Relaxed surfaces of Sr3As4 (Fdd2)

Miller indices refer to the conventional cell with roughly a = 14.8 Å, b = 17.9 Å, c = 6.0 Å. A slab's termination, or an adsorbate's site, needn't be the most stable one. Unless it was free, the lattice is the bulk crystal's, which may come from another functional.

A (100) slab (16 As and 12 Sr atoms), relaxed in r2SCAN+rVV10:
28
Lattice="5.9753 0 0 -2.9877 8.927 0 0 0 29.085" pbc="T T F"
As 1.475 4.689 7.897
Sr -1.526 4.653 8.785
Sr 1.273 1.67 8.991
As 4.219 1.685 9.023
Sr 1.492 7.487 9.209
As -1.46 7.508 10.191
As 1.478 4.499 10.326
As 3.398 2.77 11.107
As -2.969 8.892 11.568
Sr 3.287 5.81 12.603
Sr 0.294 2.872 12.693
Sr 0.062 8.843 12.674
As 0.264 5.789 13.961
As -2.882 8.708 14.081
As -1.389 4.245 15.004
As 1.758 1.325 15.124
Sr 1.556 4.379 16.411
Sr -1.2 7.335 16.392
Sr 4.781 1.346 16.482
As -1.475 4.428 17.517
As 1.905 7.234 17.978
As 2.972 0.036 18.759
As 0.034 3.045 18.894
Sr 2.986 3.024 19.876
Sr -0.221 6.134 20.094
As 2.725 6.148 20.062
Sr -0.032 0.19 20.3
As 2.969 0.226 21.188

A (010) slab (16 As and 12 Sr atoms), relaxed in r2SCAN+rVV10:
28
Lattice="5.9753 0 0 -2.9877 7.4223 0 0 0 31.7463" pbc="T T F"
Sr 3.012 0.195 7.795
As 0.04 1.237 7.75
As -1.471 4.984 8.961
As 4.513 2.495 9.239
Sr 1.483 3.625 9.289
As 0.09 6.148 10.543
Sr -2.862 7.404 10.648
Sr -1.312 3.746 12.149
As 1.632 2.406 12.231
As 2.999 6.127 13.599
Sr 0.016 7.4 13.631
As 0.003 1.259 13.681
Sr 1.668 3.659 15.124
As -1.362 4.966 15.064
Sr -2.813 7.37 16.623
As 3.12 1.255 16.682
As 1.505 2.416 18.147
Sr -1.478 3.689 18.116
As 1.497 4.97 18.065
As 3.126 6.117 19.516
Sr 3.169 0.034 19.598
Sr 1.62 3.693 21.098
As 4.572 2.436 21.203
As 0.031 6.206 22.507
Sr 2.976 7.336 22.457
As 3.01 1.273 22.786
Sr -1.47 3.906 23.952
As 1.534 4.948 23.996
